Relaxed structures: P21/m TiS3(001) on Pbcn MgNb2O6(010)

4 cells of TiS3(001) on 1 of MgNb2O6(010), with [100] along [001]; the film is strained by +4.0% and +0.5% in the plane and −1.2% along its normal. The learned potential PET-MAD placed the film on the substrate, for up to three pairs of terminations. DFT then relaxed up to 6 Å on each side of the interface, with the rest of the substrate held and the rest of the film rigid, and the same atoms of each slab alone.

The interface (14 Mg, 28 Nb, 84 O, 72 S and 24 Ti atoms), relaxed in r2SCAN+rVV10:
222
Lattice="5.0143 0 0 0 14.1566 0 0 0 57.6" pbc="T T F"
O 0.018 1.332 6.661
O 2.479 12.821 6.663
O 2.7 3.507 6.801
O 4.681 5.862 6.828
O 2.834 8.294 6.822
O 4.818 10.651 6.803
Mg 1.251 7.076 7.332
Nb 1.281 2.305 7.47
Nb 1.22 11.848 7.477
Nb 3.724 4.78 7.89
Nb 3.792 9.37 7.887
Mg 3.756 14.154 7.903
O 2.195 1.081 8.437
O 0.283 3.611 8.418
O 2.144 5.727 8.413
O 0.36 8.429 8.411
O 2.223 10.541 8.42
O 0.307 13.076 8.442
O 4.62 1.171 9.629
O 4.645 5.752 9.589
O 2.875 8.401 9.586
O 2.895 12.981 9.625
O 2.84 3.604 9.688
O 4.681 10.553 9.689
Mg 1.252 0 9.965
Nb 1.215 4.846 10.097
Nb 1.291 9.312 10.096
Nb 3.757 2.258 10.782
Nb 3.764 11.9 10.78
Mg 3.76 7.078 10.899
O 0.381 3.473 11.175
O 2.065 5.968 11.219
O 0.443 8.188 11.218
O 2.128 10.684 11.174
O 2.158 1.335 11.264
O 0.349 12.822 11.265
O 4.654 1.344 12.45
O 4.572 5.958 12.495
O 2.949 8.199 12.495
O 2.867 12.812 12.45
O 2.911 3.456 12.553
O 4.611 10.701 12.553
Mg 1.254 7.078 12.789
Nb 1.264 2.256 12.899
Nb 1.244 11.901 12.899
Nb 3.771 4.822 13.645
Nb 3.751 9.334 13.645
Mg 3.761 0 13.755
O 2.065 1.121 14.048
O 0.403 3.622 13.991
O 2.104 10.534 13.991
O 0.442 13.036 14.048
O 2.147 5.734 14.093
O 0.36 8.423 14.093
O 4.572 1.121 15.338
O 4.654 5.734 15.293
O 2.867 8.423 15.293
O 2.949 13.036 15.338
O 2.911 3.622 15.395
O 4.611 10.534 15.395
Mg 1.254 0 15.631
Nb 1.264 4.822 15.741
Nb 1.244 9.334 15.741
Nb 3.771 2.256 16.487
Nb 3.751 11.901 16.487
Mg 3.761 7.078 16.597
O 0.403 3.456 16.833
O 2.104 10.701 16.833
O 2.147 1.344 16.935
O 2.065 5.958 16.89
O 0.442 8.199 16.89
O 0.36 12.812 16.935
O 4.654 1.344 18.135
O 2.867 12.812 18.135
O 2.911 3.456 18.237
O 4.572 5.958 18.18
O 2.949 8.199 18.18
O 4.611 10.701 18.237
Mg 1.254 7.078 18.473
Nb 1.264 2.256 18.583
Nb 1.244 11.901 18.583
Nb 3.771 4.822 19.329
Nb 3.751 9.334 19.329
Mg 3.761 0 19.439
O 2.065 1.121 19.733
O 0.403 3.622 19.675
O 2.104 10.534 19.675
O 0.442 13.036 19.733
O 2.147 5.734 19.778
O 0.36 8.423 19.778
O 4.571 1.117 21.012
O 4.655 5.73 20.971
O 2.848 8.415 20.962
O 4.647 10.554 21.049
O 2.957 13.05 21.014
O 2.894 3.609 21.062
Mg 1.263 0.014 21.316
Nb 1.254 4.805 21.434
Nb 1.251 9.337 21.452
Nb 3.819 11.942 22.139
Nb 3.737 2.23 22.153
Mg 3.742 7.052 22.263
O 0.353 3.459 22.529
O 2.203 10.685 22.524
O 2.132 1.346 22.621
O 2.071 5.913 22.594
O 0.355 8.265 22.611
O 0.409 12.839 22.622
O 2.802 8.149 23.749
O 4.638 1.338 23.83
O 2.823 3.49 23.838
O 4.646 5.966 23.836
O 4.748 10.716 23.781
O 2.914 12.826 23.829
Nb 1.215 2.3 24.317
Mg 1.234 7.062 24.305
Nb 1.312 11.882 24.31
Nb 3.738 9.383 24.679
Nb 3.759 4.773 24.855
Mg 3.781 0.007 25.012
O 2.294 10.545 25.34
O 2.163 1.226 25.39
O 0.261 3.578 25.396
O 0.388 12.937 25.422
O 4.984 8.426 25.53
O 2.437 5.777 25.553
S 3.596 0.228 28.008
S 3.555 3.864 27.994
S 1.623 7.403 28.144
S 3.625 10.849 28.125
S 3.652 7.347 28.204
S 1.596 10.947 28.226
S 1.573 0.31 28.262
S 1.539 3.845 28.27
Ti 2.648 2.066 29.609
Ti 2.615 5.623 29.63
Ti 2.626 9.137 29.642
Ti 2.648 12.659 29.635
S 0.119 2.062 30.517
S 0.112 5.604 30.53
S 0.119 9.14 30.536
S 0.124 12.678 30.53
S 2.65 0.3 31.358
S 2.646 3.824 31.358
S 2.618 7.369 31.383
S 2.638 10.912 31.384
Ti 0.12 0.291 32.272
Ti 0.12 3.831 32.272
Ti 0.12 7.37 32.272
Ti 0.12 10.909 32.272
S 1.14 2.038 33.735
S 1.14 5.577 33.735
S 1.14 9.117 33.735
S 1.14 12.656 33.735
S 4.124 2.094 33.752
S 4.124 5.633 33.752
S 4.124 9.172 33.752
S 4.124 12.712 33.752
S 0.462 0.308 36.805
S 2.492 0.272 36.776
S 0.462 3.847 36.805
S 2.492 3.811 36.776
S 0.462 7.386 36.805
S 2.492 7.35 36.776
S 0.462 10.925 36.805
S 2.492 10.889 36.776
Ti 1.484 2.06 38.263
Ti 1.484 5.599 38.263
Ti 1.484 9.138 38.263
Ti 1.484 12.677 38.263
S 3.988 2.062 39.163
S 3.988 5.601 39.163
S 3.988 9.14 39.163
S 3.988 12.68 39.163
S 1.483 0.29 39.999
S 1.483 3.829 39.999
S 1.483 7.368 39.999
S 1.483 10.907 39.999
Ti 3.991 0.291 40.901
Ti 3.991 3.831 40.901
Ti 3.991 7.37 40.901
Ti 3.991 10.909 40.901
S 5.011 2.038 42.364
S 2.981 2.094 42.382
S 2.981 5.633 42.382
S 5.011 5.577 42.364
S 5.011 9.117 42.364
S 2.981 9.172 42.382
S 2.981 12.712 42.382
S 5.011 12.656 42.364
S 1.349 0.272 45.406
S 4.334 0.308 45.434
S 1.349 3.811 45.406
S 4.334 3.847 45.434
S 1.349 7.35 45.406
S 4.334 7.386 45.434
S 1.349 10.889 45.406
S 4.334 10.925 45.434
Ti 0.341 2.06 46.892
Ti 0.341 5.599 46.892
Ti 0.341 9.138 46.892
Ti 0.341 12.677 46.892
S 2.851 2.059 47.789
S 2.851 5.598 47.789
S 2.851 9.137 47.789
S 2.851 12.676 47.789
S 0.345 0.289 48.611
S 0.345 3.828 48.611
S 0.345 7.367 48.611
S 0.345 10.906 48.611
Ti 2.851 0.29 49.515
Ti 2.851 3.829 49.515
Ti 2.851 7.368 49.515
Ti 2.851 10.908 49.515
S 3.864 2.045 50.984
S 1.835 2.073 50.976
S 1.835 5.612 50.976
S 3.864 5.584 50.984
S 3.864 9.123 50.984
S 1.835 9.151 50.976
S 1.835 12.69 50.976
S 3.864 12.662 50.984

The strained slab of P21/m TiS3(001) alone (72 S and 24 Ti atoms), relaxed in r2SCAN+rVV10:
96
Lattice="5.0143 0 0 0 14.1566 0 0 0 35.84" pbc="T T F"
S 1.615 0.3 6.503
S 3.649 0.296 6.495
S 1.616 3.838 6.5
S 3.65 3.835 6.498
S 1.615 7.379 6.501
S 3.649 7.372 6.497
S 1.615 10.919 6.503
S 3.648 10.911 6.495
Ti 2.635 2.067 7.972
Ti 2.634 5.606 7.972
Ti 2.634 9.146 7.972
Ti 2.635 12.685 7.972
S 0.126 2.067 8.872
S 0.125 5.607 8.872
S 0.125 9.146 8.872
S 0.126 12.685 8.872
S 2.635 0.298 9.713
S 2.634 3.837 9.713
S 2.634 7.376 9.712
S 2.635 10.915 9.712
Ti 0.126 0.296 10.612
Ti 0.126 3.836 10.612
Ti 0.126 7.375 10.612
Ti 0.126 10.914 10.612
S 1.146 2.043 12.075
S 4.13 2.099 12.093
S 1.146 5.582 12.075
S 4.13 5.638 12.093
S 1.146 9.121 12.075
S 4.13 9.177 12.093
S 1.146 12.66 12.075
S 4.13 12.716 12.093
S 0.468 0.312 15.145
S 2.498 0.277 15.117
S 2.498 3.816 15.117
S 0.468 3.852 15.145
S 0.468 7.391 15.145
S 2.498 7.355 15.117
S 0.468 10.93 15.145
S 2.498 10.894 15.117
Ti 1.49 2.065 16.603
Ti 1.49 5.604 16.603
Ti 1.49 9.143 16.603
Ti 1.49 12.682 16.603
S 3.995 2.067 17.504
S 3.995 5.606 17.504
S 3.995 9.145 17.504
S 3.995 12.684 17.504
S 1.489 0.294 18.34
S 1.489 3.834 18.34
S 1.489 7.373 18.34
S 1.489 10.912 18.34
Ti 3.998 0.296 19.241
Ti 3.998 3.836 19.241
Ti 3.998 7.375 19.241
Ti 3.998 10.914 19.241
S 0.003 2.043 20.705
S 2.987 2.099 20.722
S 0.003 5.582 20.705
S 2.987 5.638 20.722
S 0.003 9.121 20.705
S 2.987 9.177 20.722
S 0.003 12.66 20.705
S 2.987 12.716 20.722
S 1.355 0.277 23.746
S 1.355 3.816 23.746
S 1.355 7.355 23.746
S 1.355 10.894 23.746
S 4.34 0.312 23.775
S 4.34 3.852 23.775
S 4.34 7.391 23.775
S 4.34 10.93 23.775
Ti 0.348 2.065 25.233
Ti 0.348 5.604 25.233
Ti 0.348 9.143 25.233
Ti 0.348 12.682 25.233
S 2.857 2.064 26.13
S 2.857 5.603 26.13
S 2.857 9.142 26.13
S 2.857 12.681 26.13
S 0.351 0.294 26.951
S 0.351 3.833 26.951
S 0.351 7.372 26.951
S 0.351 10.911 26.951
Ti 2.857 0.295 27.856
Ti 2.857 3.834 27.856
Ti 2.857 7.373 27.856
Ti 2.857 10.912 27.856
S 3.871 2.049 29.325
S 1.841 2.078 29.317
S 1.841 5.617 29.317
S 3.871 5.589 29.325
S 3.871 9.128 29.325
S 1.841 9.156 29.317
S 1.841 12.695 29.317
S 3.871 12.667 29.325
